Relaxed point defects in CaWO4 (I41/a)

Each is one defect in a periodic cell, named by the atoms that it adds and removes. Nearby atoms may have rearranged, and its site needn't be the most stable one. Unless it was free, the lattice is the bulk crystal's, which may come from another functional.

Ca in place of one O atom (Ca11O39W10, charge +3, atomic moments summing to 0.8 μB), loosely relaxed in r2SCAN:
60
Lattice="-7.8639 -2.6213 5.671 -7.8639 -2.6213 -5.671 2.6213 -7.8639 5.671" pbc="T T T"
O -6.119 -2.775 -3.16
O -7.164 -5.195 -2.35
W -7.824 -3.811 -1.451
Ca -5.339 -6.516 -1.367
O -3.801 -4.858 -0.575
O -6.573 -8.353 -0.428
O -6.543 -3.135 -0.357
O -9.03 -4.481 -0.291
O -3.828 -7.414 0.369
O -11.942 -5.809 0.436
O -3.851 -2.168 0.377
O -9.077 -7.304 0.45
O -6.646 -5.679 0.628
O -1.298 -0.543 0.594
Ca -4.847 -4.074 1.248
Ca -10.343 -9.09 1.323
Ca -10.776 -4.024 1.326
Ca -5.223 -9.182 1.424
W -2.599 -6.652 1.437
W -2.71 -1.268 1.427
W -13.124 -6.63 1.506
W -7.859 -6.62 1.557
Ca -0.25 -3.901 1.555
Ca -7.777 -3.454 1.617
O -8.846 -10.55 2.41
O -12.233 -7.891 2.416
O -1.754 -7.917 2.401
O -3.368 -5.316 2.386
O -6.964 -7.854 2.495
O -8.698 -5.305 2.508
O -2.019 -2.529 2.5
O -4.317 -7.726 3.146
O -4.856 -2.667 3.099
O -9.539 -7.804 3.163
O -11.316 -5.331 3.208
O -6.082 -10.424 3.296
O -0.851 -5.406 3.32
O -6.098 -5.243 3.28
W -10.708 -11.831 4.111
W -10.448 -6.594 4.139
W -5.158 -6.506 4.147
W 0.145 -6.613 4.198
Ca -7.869 -9.245 4.287
Ca -2.554 -9.176 4.26
Ca -2.584 -3.94 4.297
Ca -7.924 -4.115 4.62
O -9.348 -11.094 5.03
O -3.921 -5.688 5.111
O -11.875 -12.675 5.158
O -1.025 -7.462 5.253
O -6.268 -7.433 5.306
O -9.259 -5.858 5.257
O -3.728 -8.171 6.036
O -9.185 -8.503 6.141
O -6.507 -4.872 6.234
O -6.343 -9.766 6.261
W -5.297 -8.374 6.894
O -6.285 -7.549 8.139
O -3.88 -8.192 8.648
O -6.762 -10.489 8.938

Ca in place of one O atom (Ca11O39W10, charge +1, atomic moments summing to 0.9 μB), loosely relaxed in r2SCAN:
60
Lattice="-7.8639 -2.6213 5.671 -7.8639 -2.6213 -5.671 2.6213 -7.8639 5.671" pbc="T T T"
O -6.156 -2.756 -3.169
O -7.04 -5.286 -2.406
W -7.826 -3.879 -1.591
Ca -5.317 -6.501 -1.314
O -3.767 -4.789 -0.53
O -6.531 -3.212 -0.459
O -9.086 -4.513 -0.397
O -6.675 -8.325 -0.349
O -9.228 -7.366 0.397
O -3.858 -7.344 0.435
O -3.786 -2.097 0.436
O -11.949 -5.777 0.472
O -1.303 -0.49 0.542
O -6.68 -5.713 0.61
Ca -10.426 -9.134 1.318
Ca -4.869 -3.968 1.286
Ca -5.221 -9.147 1.433
Ca -10.749 -4.011 1.382
Ca -7.776 -3.753 1.41
W -7.926 -6.738 1.466
W -13.135 -6.616 1.52
W -2.604 -6.6 1.476
W -2.607 -1.261 1.49
O -8.783 -10.537 2.436
O -12.253 -7.887 2.427
O -6.977 -7.915 2.435
O -1.824 -7.937 2.391
O -8.807 -5.429 2.445
O -3.423 -5.281 2.411
O -1.808 -2.529 2.488
O -11.533 -10.612 3.083
O -6.119 -10.418 3.25
O -9.574 -7.865 3.185
O -4.393 -7.71 3.192
O -0.914 -5.411 3.225
O -11.371 -5.328 3.235
O -6.119 -5.073 3.209
O -4.519 -2.62 3.192
W -10.574 -11.803 4.11
W -10.42 -6.575 4.124
W -5.273 -6.428 4.107
W 0.122 -6.566 4.154
Ca -7.8 -9.178 4.298
Ca -2.622 -9.163 4.293
Ca -2.62 -3.926 4.27
Ca -7.922 -4.048 4.529
O -11.812 -12.611 5.104
O -9.32 -11.035 5.122
O -6.51 -7.223 5.109
O -1.109 -7.382 5.156
O -9.227 -5.826 5.227
O -4.044 -5.682 5.165
O -3.786 -8.267 6.118
O -9.181 -8.481 6.156
O -6.543 -4.769 6.214
O -6.265 -9.748 6.321
Ca -7.886 -6.624 7.15
W -5.116 -8.71 7.24
O -6.256 -7.852 8.395
O -6.894 -10.56 8.956

Ca in place of one O atom (Ca11O39W10, charge -1, atomic moments summing to 2.7 μB), loosely relaxed in r2SCAN:
60
Lattice="-7.8639 -2.6213 5.671 -7.8639 -2.6213 -5.671 2.6213 -7.8639 5.671" pbc="T T T"
O -6.199 -2.753 -3.225
O -6.983 -5.339 -2.453
W -7.843 -3.905 -1.703
Ca -5.283 -6.437 -1.309
O -3.694 -4.715 -0.623
O -6.494 -3.216 -0.579
O -9.156 -4.551 -0.5
O -6.873 -8.274 -0.098
O -9.347 -7.302 0.403
O -12.013 -5.76 0.415
O -3.723 -2.087 0.416
O -3.893 -7.293 0.48
O -1.279 -0.47 0.526
O -6.613 -5.728 0.565
Ca -7.79 -3.873 1.221
Ca -4.881 -3.935 1.233
Ca -10.486 -9.14 1.299
Ca -10.745 -3.992 1.288
W -7.9 -6.82 1.397
Ca -5.245 -9.095 1.491
W -13.183 -6.616 1.465
W -2.601 -6.588 1.493
W -2.565 -1.245 1.484
O -1.827 -7.972 2.344
O -8.736 -10.473 2.351
O -12.258 -7.85 2.366
O -3.407 -5.223 2.367
O -8.804 -5.479 2.48
O -1.716 -2.484 2.497
O -6.82 -7.682 2.636
O -9.532 -7.892 3.141
O -4.469 -2.615 3.144
O -11.49 -10.378 3.21
O -4.306 -7.733 3.237
O -0.96 -5.43 3.213
O -11.35 -5.282 3.181
O -6.14 -10.345 3.266
O -6.089 -5.067 3.255
W -10.672 -11.838 4.028
W -10.328 -6.52 4.022
W -5.356 -6.513 4.093
W 0.1 -6.517 4.216
Ca -7.819 -9.182 4.301
Ca -2.628 -9.18 4.294
Ca -2.666 -3.899 4.253
Ca -7.92 -4.032 4.436
O -9.368 -11.027 4.995
O -11.876 -12.592 5.106
O -1.21 -7.336 5.126
O -4.11 -5.757 5.14
O -6.496 -7.299 5.222
O -9.174 -5.828 5.205
O -9.178 -8.501 6.151
O -6.591 -4.785 6.174
O -3.731 -8.448 6.271
O -6.269 -9.802 6.536
Ca -7.8 -6.717 7.173
W -4.969 -8.867 7.508
O -6.258 -8.033 8.643
O -6.98 -10.573 9.114

Ca in place of one O atom (Ca11O39W10, charge -3, atomic moments summing to 0.9 μB), loosely relaxed in r2SCAN:
60
Lattice="-7.8639 -2.6213 5.671 -7.8639 -2.6213 -5.671 2.6213 -7.8639 5.671" pbc="T T T"
O -6.226 -2.749 -3.257
O -6.944 -5.351 -2.473
W -7.84 -3.912 -1.738
Ca -5.225 -6.404 -1.328
O -3.656 -4.684 -0.69
O -6.48 -3.239 -0.614
O -9.176 -4.542 -0.545
O -7.02 -8.339 0.032
O -12.058 -5.735 0.331
O -9.433 -7.21 0.412
O -3.721 -2.1 0.359
O -3.913 -7.26 0.503
O -6.535 -5.766 0.55
O -1.296 -0.524 0.582
Ca -7.791 -3.972 1.207
Ca -10.746 -3.942 1.204
Ca -4.911 -3.937 1.197
Ca -10.487 -9.152 1.278
W -7.919 -6.851 1.367
W -13.184 -6.595 1.428
Ca -5.293 -9.072 1.502
W -2.59 -6.568 1.476
W -2.606 -1.297 1.507
O -8.689 -10.427 2.303
O -1.831 -7.963 2.322
O -12.248 -7.829 2.31
O -3.409 -5.204 2.339
O -1.639 -2.494 2.497
O -8.844 -5.478 2.553
O -6.783 -7.59 2.701
O -4.324 -2.519 3.026
O -9.517 -7.883 3.112
O -11.395 -5.281 3.103
O -0.98 -5.413 3.202
O -11.431 -10.295 3.261
O -6.115 -10.297 3.313
O -4.292 -7.745 3.262
O -6.062 -5.03 3.302
W -10.289 -6.464 3.949
W -10.718 -11.909 3.983
W -5.396 -6.543 4.091
W 0.078 -6.523 4.22
Ca -2.667 -3.892 4.215
Ca -7.874 -9.188 4.265
Ca -2.618 -9.165 4.294
Ca -7.932 -4.017 4.426
O -9.396 -10.963 4.952
O -11.94 -12.575 5.133
O -1.311 -7.304 5.115
O -4.125 -5.794 5.132
O -9.179 -5.82 5.202
O -6.49 -7.332 5.271
O -9.163 -8.471 6.146
O -6.592 -4.793 6.165
O -3.678 -8.567 6.346
O -6.221 -9.851 6.702
Ca -7.754 -6.761 7.198
W -4.837 -8.935 7.671
O -6.22 -8.124 8.792
O -7.061 -10.647 9.214

Ca in place of one W atom (Ca11O40W9, charge -4), loosely relaxed in r2SCAN:
60
Lattice="-7.8639 -2.6213 5.671 -7.8639 -2.6213 -5.671 2.6213 -7.8639 5.671" pbc="T T T"
O -5.991 -2.587 -3.268
O -7.132 -4.976 -2.099
Ca -5.361 -6.481 -1.413
W -8.028 -3.707 -1.133
O -3.925 -4.672 -0.443
O -6.64 -8.319 -0.344
O -9.093 -4.995 -0.34
O -14.33 -4.786 -0.346
O -6.587 -2.973 -0.291
O -3.966 -7.302 0.426
O -3.806 -2.064 0.372
O -1.273 -0.563 0.425
O -9.168 -7.418 0.487
O -11.802 -5.689 0.489
O -6.506 -5.758 0.586
Ca -10.492 -9.168 1.298
Ca -10.477 -3.941 1.299
Ca -5.242 -9.175 1.415
W -7.857 -6.613 1.412
W -2.68 -6.561 1.419
W -13.113 -6.496 1.413
W -2.561 -1.304 1.416
Ca -5.234 -3.924 1.531
O -8.657 -10.438 2.243
O -1.826 -7.913 2.245
O -3.486 -5.25 2.343
O -1.756 -2.615 2.34
O -7.115 -7.899 2.403
O -12.355 -7.742 2.456
O -8.616 -5.368 2.455
O -6.642 -2.641 2.765
O -11.444 -10.52 3.119
O -6.097 -10.573 3.175
O -4.385 -7.778 3.174
O -1.062 -5.325 3.17
O -4.179 -2.539 3.168
O -9.745 -7.86 3.273
O -11.224 -5.249 3.273
O -5.974 -5.512 3.573
W -10.709 -11.96 3.962
W 0.226 -6.389 3.963
Ca -7.936 -9.294 4.243
Ca -2.548 -9.058 4.244
W -10.484 -6.554 4.251
Ca -7.743 -4.004 4.255
Ca -2.62 -3.932 4.25
W -5.076 -6.779 4.538
O -9.441 -11.063 4.927
O -1.041 -7.287 4.929
O -9.177 -5.814 5.228
O -4.014 -5.491 5.333
O -6.516 -7.515 5.382
O -6.571 -10.398 5.735
O -3.911 -7.954 5.734
O -9.297 -8.424 6.047
O -6.6 -4.726 6.255
Ca -5.243 -9.175 7.085
Ca -7.869 -6.561 7.202
O -6.464 -7.845 8.439
O -6.903 -10.45 8.791

Ca in place of one W atom (Ca11O40W9, charge -3, atomic moments summing to 0.9 μB), loosely relaxed in r2SCAN:
60
Lattice="-7.8639 -2.6213 5.671 -7.8639 -2.6213 -5.671 2.6213 -7.8639 5.671" pbc="T T T"
O -5.995 -2.596 -3.272
O -7.131 -4.98 -2.107
Ca -5.352 -6.478 -1.406
W -8.012 -3.7 -1.161
O -3.924 -4.677 -0.444
O -6.625 -8.318 -0.345
O -9.1 -4.961 -0.346
O -14.347 -4.785 -0.347
O -6.591 -2.938 -0.312
O -3.956 -7.306 0.429
O -3.814 -2.067 0.373
O -1.281 -0.558 0.43
O -9.158 -7.399 0.471
O -11.812 -5.705 0.473
O -6.513 -5.742 0.575
Ca -10.483 -9.15 1.328
Ca -10.49 -3.959 1.338
Ca -5.242 -9.173 1.415
W -7.854 -6.602 1.414
W -2.669 -6.563 1.418
W -13.116 -6.506 1.414
W -2.571 -1.3 1.413
Ca -5.216 -3.939 1.491
O -8.674 -10.445 2.251
O -1.81 -7.906 2.254
O -7.11 -7.89 2.399
O -3.472 -5.259 2.356
O -1.777 -2.605 2.358
O -12.353 -7.749 2.456
O -8.618 -5.359 2.455
O -6.622 -2.646 2.76
O -11.477 -10.524 3.14
O -6.096 -10.555 3.176
O -4.385 -7.793 3.177
O -1.036 -5.321 3.176
O -4.213 -2.546 3.175
O -9.742 -7.857 3.271
O -11.227 -5.25 3.274
O -5.978 -5.513 3.567
W -10.715 -11.943 3.99
W 0.234 -6.398 3.984
Ca -7.943 -9.283 4.232
Ca -2.542 -9.064 4.236
Ca -2.622 -3.937 4.249
W -10.483 -6.554 4.251
Ca -7.752 -4.014 4.268
W -5.088 -6.787 4.517
O -9.436 -11.061 4.936
O -1.039 -7.288 4.933
O -9.18 -5.813 5.231
O -4.01 -5.518 5.326
O -6.512 -7.552 5.364
O -6.577 -10.415 5.739
O -3.908 -7.941 5.74
O -9.29 -8.422 6.046
O -6.595 -4.744 6.249
Ca -5.244 -9.172 7.086
Ca -7.886 -6.557 7.176
O -6.474 -7.843 8.433
O -6.864 -10.445 8.81

W in place of one O atom (Ca10O39W11, charge +2), loosely relaxed in r2SCAN:
60
Lattice="-7.8639 -2.6213 5.671 -7.8639 -2.6213 -5.671 2.6213 -7.8639 5.671" pbc="T T T"
O -6.141 -2.823 -3.216
O -6.997 -5.359 -2.395
W -7.949 -3.963 -1.716
Ca -5.3 -6.573 -1.4
O -6.552 -3.186 -0.589
O -3.795 -4.802 -0.457
O -9.286 -4.574 -0.504
O -6.68 -8.248 -0.334
O -3.936 -7.328 0.425
O -9.165 -7.276 0.492
O -11.93 -5.784 0.496
O -3.742 -2.128 0.507
O -6.786 -5.55 0.605
W -7.882 -3.661 0.809
Ca -10.451 -9.173 1.34
Ca -5.211 -9.124 1.409
W -2.636 -6.55 1.385
Ca -10.818 -3.963 1.437
Ca -4.951 -3.96 1.431
W -13.13 -6.68 1.478
W -2.555 -1.213 1.483
W -7.947 -6.607 1.574
O -8.644 -4.958 2.245
O -8.748 -10.493 2.422
O -12.209 -7.892 2.443
O -7.011 -7.855 2.41
O -1.895 -7.856 2.358
O -3.403 -5.288 2.404
O -1.631 -2.375 2.544
O -11.499 -10.734 3.078
O -9.449 -7.496 3.111
O -6.093 -10.367 3.226
O -4.434 -7.808 3.301
O -6.106 -5.315 3.275
O -0.896 -5.322 3.257
O -4.401 -2.654 3.29
O -11.299 -5.241 3.354
W -10.532 -11.859 4.165
W 0.104 -6.509 4.182
Ca -7.815 -9.18 4.296
Ca -2.609 -9.137 4.279
W -5.266 -6.561 4.274
W -10.443 -6.5 4.274
Ca -2.612 -3.965 4.281
Ca -7.876 -3.968 4.358
O -11.78 -12.641 5.158
O -9.355 -10.969 5.166
O -6.502 -7.412 5.248
O -1.177 -7.295 5.181
O -3.989 -5.762 5.258
O -9.196 -5.716 5.275
O -9.216 -8.398 6.063
O -6.503 -4.847 6.13
O -3.876 -8.472 6.168
O 1.304 -8.285 6.154
O -6.413 -9.993 6.25
Ca -7.807 -6.69 7.135
W -5 -9.151 7.355
O -6.226 -8.149 8.356
O -7.014 -10.549 9.006

W in place of one O atom (Ca10O39W11, charge +4), loosely relaxed in r2SCAN:
60
Lattice="-7.8639 -2.6213 5.671 -7.8639 -2.6213 -5.671 2.6213 -7.8639 5.671" pbc="T T T"
O -6.23 -2.992 -3.203
O -7.037 -5.411 -2.379
W -7.774 -3.883 -1.776
Ca -5.281 -6.55 -1.383
O -9.207 -4.468 -0.57
O -3.751 -4.818 -0.514
O -6.467 -3.127 -0.548
O -6.567 -8.244 -0.402
O -14.395 -4.886 -0.429
O -3.94 -7.343 0.38
O -8.998 -7.153 0.502
O -11.921 -5.762 0.533
O -3.756 -2.112 0.453
W -7.877 -3.751 0.741
O -6.728 -5.45 0.766
Ca -10.352 -9.069 1.33
W -2.64 -6.555 1.335
Ca -4.839 -3.926 1.317
Ca -5.194 -9.128 1.39
W -13.113 -6.737 1.43
Ca -10.836 -3.901 1.453
W -2.588 -1.183 1.457
W -7.889 -6.607 1.746
O -8.665 -4.828 2.206
O -7.06 -8.032 2.348
O -3.387 -5.277 2.339
O -12.166 -7.901 2.414
O -1.962 -7.848 2.368
O -8.823 -10.54 2.454
O -1.726 -2.392 2.481
O -9.362 -7.343 3.099
O -6.083 -10.372 3.19
O -0.863 -5.312 3.314
O -4.533 -2.81 3.324
O -4.517 -7.776 3.398
O -6.442 -5.678 3.425
O -11.308 -5.176 3.366
W -10.58 -11.964 4.187
Ca -7.841 -9.323 4.29
Ca -2.567 -9.055 4.312
W 0.081 -6.496 4.276
W -10.439 -6.424 4.27
Ca -2.568 -3.911 4.253
Ca -7.948 -3.943 4.416
W -5.294 -6.615 4.465
O -9.401 -11 5.129
O -3.958 -5.648 5.168
O -1.168 -7.303 5.298
O -9.209 -5.674 5.308
O -6.292 -7.729 5.592
O -9.173 -8.43 6.05
O -3.823 -8.203 6.113
O 1.284 -8.241 6.144
O -6.412 -5.029 6.063
O -6.418 -10.104 6.226
W -5.199 -8.824 7.064
Ca -7.948 -6.644 7.158
O -6.176 -7.907 8.229
O -3.766 -8.472 8.639
O -7.022 -10.423 8.984

W in place of one O atom (Ca10O39W11, charge -2), loosely relaxed in r2SCAN:
60
Lattice="-7.8639 -2.6213 5.671 -7.8639 -2.6213 -5.671 2.6213 -7.8639 5.671" pbc="T T T"
O -6.285 -2.713 -3.264
O -6.85 -5.21 -2.572
W -7.909 -3.916 -1.718
Ca -5.247 -6.53 -1.441
O -6.527 -3.073 -0.672
O -9.207 -4.767 -0.596
O -3.748 -4.792 -0.409
O -6.808 -8.21 -0.126
O -6.539 -5.609 0.199
O -4.019 -7.35 0.453
O -9.288 -7.225 0.539
O -12.063 -5.788 0.516
O -3.691 -2.12 0.451
O -1.3 -0.447 0.49
W -7.747 -3.946 0.752
W -2.629 -6.612 1.32
W -7.808 -6.475 1.299
Ca -10.476 -9.128 1.363
Ca -10.674 -3.959 1.404
Ca -5.31 -9.076 1.494
W -13.261 -6.655 1.529
Ca -4.942 -3.95 1.474
W -2.54 -1.232 1.49
O -8.732 -10.439 2.317
O -1.861 -7.897 2.298
O -8.824 -5.082 2.278
O -12.223 -7.852 2.399
O -3.34 -5.353 2.377
O -1.609 -2.435 2.488
O -6.882 -7.443 2.614
O -11.496 -10.48 3.178
O -9.633 -7.776 3.247
O -6.234 -10.34 3.298
O -4.383 -7.858 3.297
O -11.413 -5.295 3.3
O -0.855 -5.24 3.312
O -4.314 -2.633 3.27
O -5.949 -5.119 3.362
W -10.694 -11.934 4.068
W -5.34 -6.608 4.189
W -10.461 -6.523 4.214
W 0.112 -6.459 4.237
Ca -7.895 -4.026 4.225
Ca -7.927 -9.13 4.251
Ca -2.632 -9.127 4.296
Ca -2.647 -3.996 4.322
O -9.479 -10.888 5.016
O -11.924 -12.649 5.138
O -1.248 -7.236 5.13
O -4.031 -5.903 5.203
O -9.166 -5.771 5.189
O -6.5 -7.431 5.288
O -9.147 -8.407 6.122
O -6.548 -4.837 6.1
O -3.718 -8.564 6.33
O -6.261 -10.106 6.579
Ca -7.755 -6.72 7.163
W -4.822 -9.206 7.576
O -6.205 -8.206 8.52
O -7.076 -10.569 9.15

W in place of one O atom (Ca10O39W11, charge +3, atomic moments summing to 0.8 μB), loosely relaxed in r2SCAN:
60
Lattice="-7.8639 -2.6213 5.671 -7.8639 -2.6213 -5.671 2.6213 -7.8639 5.671" pbc="T T T"
O -6.24 -2.948 -3.224
O -7.019 -5.391 -2.379
W -7.861 -3.917 -1.74
Ca -5.305 -6.545 -1.363
O -6.502 -3.102 -0.583
O -14.404 -4.862 -0.469
O -3.772 -4.822 -0.482
O -9.207 -4.578 -0.531
O -6.576 -8.286 -0.401
O -3.94 -7.358 0.389
O -9.044 -7.187 0.501
O -11.935 -5.765 0.533
O -3.756 -2.131 0.477
O -6.713 -5.524 0.673
W -7.842 -3.64 0.77
Ca -10.346 -9.056 1.345
W -2.641 -6.559 1.338
Ca -5.219 -9.134 1.406
W -13.132 -6.721 1.448
Ca -4.916 -3.956 1.371
Ca -10.808 -3.932 1.442
W -2.582 -1.202 1.468
W -7.881 -6.563 1.667
O -8.635 -4.865 2.228
O -8.805 -10.532 2.445
O -7.055 -7.961 2.37
O -12.193 -7.903 2.422
O -1.942 -7.855 2.356
O -3.398 -5.298 2.352
O -1.693 -2.397 2.501
O -9.419 -7.429 3.114
O -6.126 -10.381 3.211
O -0.874 -5.317 3.298
O -4.49 -2.753 3.315
O -4.487 -7.79 3.393
O -6.323 -5.61 3.409
O -11.309 -5.217 3.357
W -10.575 -11.926 4.172
W 0.077 -6.513 4.248
Ca -7.862 -9.264 4.272
Ca -2.56 -9.081 4.306
W -10.444 -6.466 4.276
Ca -2.553 -3.899 4.274
Ca -7.924 -3.959 4.37
W -5.25 -6.604 4.452
O -9.397 -10.98 5.132
O -3.922 -5.646 5.171
O -1.167 -7.304 5.282
O -9.195 -5.697 5.287
O -6.281 -7.691 5.588
O -9.184 -8.41 6.055
O 1.292 -8.278 6.149
O -3.799 -8.182 6.097
O -6.416 -5.006 6.061
O -6.451 -10.057 6.247
W -5.186 -8.787 7.053
Ca -7.929 -6.635 7.163
O -6.198 -7.961 8.272
O -3.739 -8.382 8.642
O -7.063 -10.484 8.99

W in place of one O atom (Ca10O39W11, charge +1, atomic moments summing to 0.9 μB), loosely relaxed in r2SCAN:
60
Lattice="-7.8639 -2.6213 5.671 -7.8639 -2.6213 -5.671 2.6213 -7.8639 5.671" pbc="T T T"
O -6.177 -2.802 -3.231
O -6.983 -5.343 -2.41
W -7.892 -3.932 -1.703
Ca -5.297 -6.588 -1.396
O -6.517 -3.124 -0.623
O -9.232 -4.654 -0.532
O -3.784 -4.813 -0.445
O -6.64 -8.304 -0.347
O -3.934 -7.336 0.435
O -9.143 -7.286 0.517
O -11.923 -5.77 0.5
O -6.717 -5.6 0.542
O -3.731 -2.114 0.49
O -1.317 -0.438 0.483
W -7.831 -3.789 0.807
Ca -10.47 -9.177 1.365
Ca -5.233 -9.119 1.43
W -2.635 -6.549 1.391
Ca -10.749 -3.924 1.445
Ca -4.947 -3.936 1.418
W -13.142 -6.652 1.47
W -2.551 -1.22 1.497
W -7.936 -6.566 1.58
O -8.746 -4.996 2.303
O -8.753 -10.498 2.431
O -12.246 -7.888 2.424
O -1.888 -7.841 2.373
O -3.401 -5.287 2.411
O -6.973 -7.774 2.486
O -1.66 -2.436 2.505
O -11.473 -10.69 3.119
O -9.516 -7.593 3.142
O -6.148 -10.4 3.207
O -4.418 -7.803 3.306
O -11.347 -5.271 3.333
O -6.108 -5.274 3.262
O -0.885 -5.292 3.282
O -4.406 -2.625 3.283
W -10.528 -11.83 4.18
W -5.278 -6.547 4.248
W 0.084 -6.512 4.198
Ca -7.812 -9.177 4.303
Ca -2.606 -9.122 4.291
W -10.455 -6.512 4.254
Ca -7.889 -3.945 4.333
Ca -2.598 -3.941 4.293
O -11.777 -12.624 5.166
O -9.341 -10.957 5.188
O -1.201 -7.277 5.204
O -4.005 -5.757 5.236
O -9.186 -5.734 5.235
O -6.49 -7.387 5.26
O -9.196 -8.4 6.096
O -6.509 -4.819 6.114
O -6.401 -10.026 6.19
O -3.849 -8.47 6.195
Ca -7.817 -6.668 7.135
W -5.064 -9.175 7.287
O -6.227 -8.17 8.342
O -7.081 -10.563 9.017

W in place of one O atom (Ca10O39W11, charge +5, atomic moments summing to 0.9 μB), loosely relaxed in r2SCAN:
60
Lattice="-7.8639 -2.6213 5.671 -7.8639 -2.6213 -5.671 2.6213 -7.8639 5.671" pbc="T T T"
O -6.168 -2.94 -3.192
O -6.952 -5.331 -2.592
W -7.705 -3.859 -1.924
Ca -5.258 -6.548 -1.41
O -8.933 -4.448 -0.636
O -6.599 -3.201 -0.552
O -3.772 -4.806 -0.504
O -6.565 -8.214 -0.435
O -14.346 -4.909 -0.387
O -3.918 -7.351 0.329
O -11.876 -5.774 0.542
O -3.797 -2.104 0.456
O -9.042 -7.095 0.578
O -6.773 -5.483 0.832
W -7.917 -3.764 0.952
Ca -10.351 -9.078 1.31
Ca -5.166 -9.105 1.317
W -2.663 -6.531 1.316
Ca -4.892 -3.916 1.317
W -13.079 -6.736 1.426
W -2.599 -1.192 1.445
Ca -10.899 -3.859 1.496
W -7.877 -6.664 1.825
O -7.064 -8.14 2.249
O -3.429 -5.275 2.328
O -8.652 -4.743 2.317
O -12.115 -7.881 2.408
O -2.003 -7.813 2.375
O -8.828 -10.552 2.45
O -1.725 -2.39 2.485
O -6.071 -10.424 3.04
O -9.297 -7.302 3.184
O -0.861 -5.278 3.305
O -4.541 -2.827 3.333
O -4.562 -7.811 3.41
O -11.293 -5.157 3.392
O -6.55 -5.792 3.461
W -10.566 -11.974 4.196
Ca -2.583 -3.953 4.234
Ca -7.841 -9.35 4.29
Ca -2.572 -9.024 4.319
W 0.079 -6.471 4.263
W -10.444 -6.401 4.316
W -5.315 -6.646 4.486
Ca -7.927 -3.938 4.5
O -9.347 -11.031 5.119
O -3.963 -5.672 5.156
O -1.185 -7.274 5.269
O -9.247 -5.635 5.377
O -6.305 -7.76 5.61
O -9.184 -8.427 6.031
O -6.368 -5.027 6.043
O -3.845 -8.234 6.128
O 1.239 -8.216 6.114
O -6.434 -10.121 6.249
W -5.223 -8.835 7.086
Ca -7.964 -6.667 7.117
O -6.18 -7.86 8.212
O -3.798 -8.512 8.666
O -7.008 -10.379 8.957

W in place of one O atom (Ca10O39W11, charge -1, atomic moments summing to 0.8 μB), loosely relaxed in r2SCAN:
60
Lattice="-7.8639 -2.6213 5.671 -7.8639 -2.6213 -5.671 2.6213 -7.8639 5.671" pbc="T T T"
O -6.284 -2.758 -3.224
O -6.926 -5.264 -2.516
W -7.869 -3.89 -1.718
Ca -5.273 -6.534 -1.415
O -9.197 -4.706 -0.584
O -6.503 -3.103 -0.64
O -3.75 -4.794 -0.421
O -6.811 -8.207 -0.151
O -6.527 -5.605 0.318
O -3.996 -7.346 0.443
O -3.7 -2.109 0.447
O -9.276 -7.236 0.504
O -12.027 -5.77 0.516
W -7.737 -3.963 0.794
W -2.632 -6.598 1.335
W -7.853 -6.524 1.345
Ca -10.495 -9.145 1.364
Ca -10.666 -3.937 1.415
Ca -5.29 -9.081 1.472
W -13.228 -6.641 1.51
Ca -4.921 -3.915 1.452
W -2.543 -1.218 1.479
O -8.736 -10.443 2.332
O -1.873 -7.892 2.305
O -8.782 -5.1 2.316
O -12.26 -7.867 2.403
O -3.354 -5.337 2.381
O -1.635 -2.427 2.481
O -6.899 -7.495 2.6
O -11.516 -10.501 3.178
O -9.619 -7.751 3.217
O -6.204 -10.347 3.273
O -4.392 -7.852 3.299
O -11.395 -5.296 3.294
O -0.867 -5.261 3.296
O -5.982 -5.135 3.322
O -4.337 -2.635 3.279
W -10.675 -11.905 4.079
W -5.333 -6.588 4.183
W -10.451 -6.522 4.216
W 0.102 -6.469 4.224
Ca -7.889 -9.146 4.266
Ca -2.616 -9.12 4.297
Ca -7.893 -4.002 4.263
Ca -2.642 -3.963 4.298
O -9.447 -10.914 5.027
O -1.248 -7.246 5.131
O -11.885 -12.64 5.155
O -4.036 -5.872 5.202
O -9.163 -5.769 5.203
O -6.502 -7.404 5.272
O -9.158 -8.421 6.108
O 1.316 -8.292 6.147
O -6.543 -4.819 6.113
O -3.74 -8.582 6.331
O -6.254 -10.124 6.468
Ca -7.783 -6.706 7.143
W -4.872 -9.212 7.548
O -6.215 -8.215 8.501
O -7.078 -10.57 9.112

W in place of one Ca atom (Ca9O40W11, charge +4), loosely relaxed in r2SCAN:
60
Lattice="-7.8639 -2.6213 5.671 -7.8639 -2.6213 -5.671 2.6213 -7.8639 5.671" pbc="T T T"
O -6.354 -2.369 -3.577
O -6.985 -4.897 -2.622
Ca -5.283 -6.506 -1.497
W -7.88 -3.772 -1.527
O -9.165 -4.616 -0.634
O -6.582 -3.092 -0.514
O -3.787 -4.895 -0.431
O -6.315 -8.436 -0.342
O -6.68 -5.722 0.341
O -8.999 -7.323 0.476
O -11.972 -5.78 0.48
O -3.896 -2.098 0.496
O -6.305 -10.684 0.737
O -4.183 -7.661 0.736
Ca -10.514 -9.158 1.436
W -5.243 -9.172 1.417
W -2.627 -6.666 1.368
Ca -10.46 -3.945 1.436
Ca -5.228 -3.903 1.398
W -2.616 -1.196 1.369
W -7.75 -6.557 1.464
W -13.221 -6.547 1.466
O -6.755 -8.11 2.098
O -12.32 -7.829 2.337
O -8.653 -5.278 2.337
O -3.394 -5.418 2.356
O -7.036 -2.563 2.405
O -1.85 -2.445 2.357
O -8.693 -10.61 2.492
O -1.795 -7.737 2.49
O -6.12 -5.579 3.048
O -5.98 -10.244 3.178
O -4.507 -8.102 3.177
O -11.322 -10.513 3.347
O -9.525 -7.718 3.265
O -11.452 -5.388 3.266
O -0.686 -5.252 3.469
O -4.556 -2.61 3.468
W -5.227 -6.707 4.14
Ca -7.824 -3.978 4.174
Ca -7.911 -9.212 4.33
Ca -2.574 -9.131 4.332
W -10.486 -6.552 4.253
Ca -2.622 -3.931 4.253
W -10.643 -11.811 4.362
W 0.156 -6.536 4.364
O -3.943 -5.865 5.036
O -6.524 -7.386 5.155
O -9.32 -5.59 5.239
O -12.037 -12.531 5.325
O -9.519 -10.917 5.457
O -0.972 -7.429 5.457
O -6.428 -4.758 6.014
O -6.495 -10.002 6.1
O -3.99 -8.344 6.103
O -9.21 -8.385 6.167
W -5.243 -9.174 7.088
Ca -7.879 -6.58 7.069
O -6.073 -7.921 8.074
O -7.029 -10.455 9.021
